Relaxed point defects in SiNaBO4 (I-4)

Each is one defect in a periodic cell, named by the atoms that it adds and removes. Nearby atoms may have rearranged, and its site needn't be the most stable one. Unless it was free, the lattice is the bulk crystal's, which may come from another functional.

One Si vacancy (B15Na15O60Si14), relaxed in r2SCAN:
104
Lattice="9.3925 4.6963 0 4.6963 -9.3925 0 -21.1332 7.0444 -10.1991" pbc="T T T"
Si -16.472 2.416 -10.198
Na -9.392 4.675 -10.195
Na -14.08 4.752 -10.134
Si -16.408 7.069 -10.123
Na -18.661 4.671 -10.038
O -20.217 6.672 -9.821
O -11.146 -1.015 -9.36
O -7.249 1.229 -9.387
O -11.251 3.615 -9.351
O -12.335 1.124 -9.261
O -15.918 3.66 -9.337
O -12.287 5.843 -9.253
O -11.123 8.269 -9.318
O -16.936 5.868 -9.156
O -7.632 5.903 -9.199
B -11.714 0.026 -8.513
B -6.897 0.017 -8.544
B -11.742 4.686 -8.508
B -16.391 4.727 -8.425
B -7.157 5.043 -8.255
O -8.155 -0.346 -7.9
O -5.832 5.062 -7.933
O -12.785 -0.599 -7.685
O -10.65 0.58 -7.662
O -12.805 4.147 -7.659
O -10.598 5.216 -7.722
O -5.873 0.472 -7.64
O -8.057 4.228 -7.615
O -15.271 5.227 -7.643
O -8.079 8.823 -7.606
Na -7.095 -2.306 -6.953
Si -9.356 0.026 -6.863
Na -7.057 2.273 -6.888
Na -11.796 2.314 -6.766
Si -4.655 4.613 -6.829
Si -9.428 4.666 -6.769
Si -4.652 -0.051 -6.728
Si 0.054 -0.014 -6.747
Na -2.303 2.324 -6.686
Na -7.104 7.146 -6.428
O -9.921 3.368 -5.968
O -5.29 3.376 -6.008
O -0.379 3.411 -6.017
O -4.246 5.901 -5.958
O -5.258 -1.318 -5.904
O -0.524 -1.271 -5.913
O -8.806 1.21 -5.894
O 0.624 1.216 -5.866
O -4.199 -3.521 -5.844
O -4.148 1.198 -5.838
B -0.028 -2.366 -5.086
B -9.377 2.3 -5.098
B -4.711 2.343 -5.1
B 0.042 2.317 -5.096
B -4.744 -2.393 -5.048
O -1.141 1.848 -4.379
O -3.607 2.99 -4.388
O -1.148 -2.912 -4.308
O -3.619 -1.852 -4.301
O 1.089 -1.861 -4.304
O -5.796 1.83 -4.259
O -8.303 2.877 -4.281
O -1.107 6.472 -4.309
O 3.57 1.783 -4.213
O 1.075 2.845 -4.2
Si -2.399 2.356 -3.469
Si -2.377 -2.364 -3.372
Si 2.34 -2.375 -3.417
Si 7.027 -2.365 -3.375
Na -4.762 -0.078 -3.359
Na 4.712 -0.022 -3.397
Na -0.035 4.654 -3.415
Na -0.047 -4.7 -3.329
Si 2.321 2.309 -3.317
Na -0.13 0.114 -2.786
O -3.039 1.087 -2.728
O 2.91 -1.106 -2.564
O 2.848 -5.811 -2.539
O 1.797 -3.612 -2.526
O 6.459 -3.638 -2.535
O -1.898 -1.135 -2.493
O 6.484 1.051 -2.521
O 7.557 -1.14 -2.448
O 1.825 1.078 -2.374
O 2.849 3.561 -2.424
B 2.301 -4.727 -1.724
B 6.976 -4.708 -1.667
B 2.391 -0.078 -1.663
B 7.017 -0.006 -1.665
B -2.446 0.134 -1.713
O 1.288 -0.866 -0.981
O -1.467 0.653 -0.967
O 5.731 4.191 -1.024
O 1.189 -5.268 -0.93
O 5.84 -5.267 -0.885
O 3.382 -4.184 -0.863
O 8.121 0.561 -0.863
O 7.987 -4.139 -0.797
O 5.921 -0.552 -0.849
O 3.41 0.449 -0.779
Na 7.294 2.716 -0.209
Na 6.972 -7.09 -0.042
Si 9.303 -4.687 -0.01
Si 9.382 0.006 -0.005
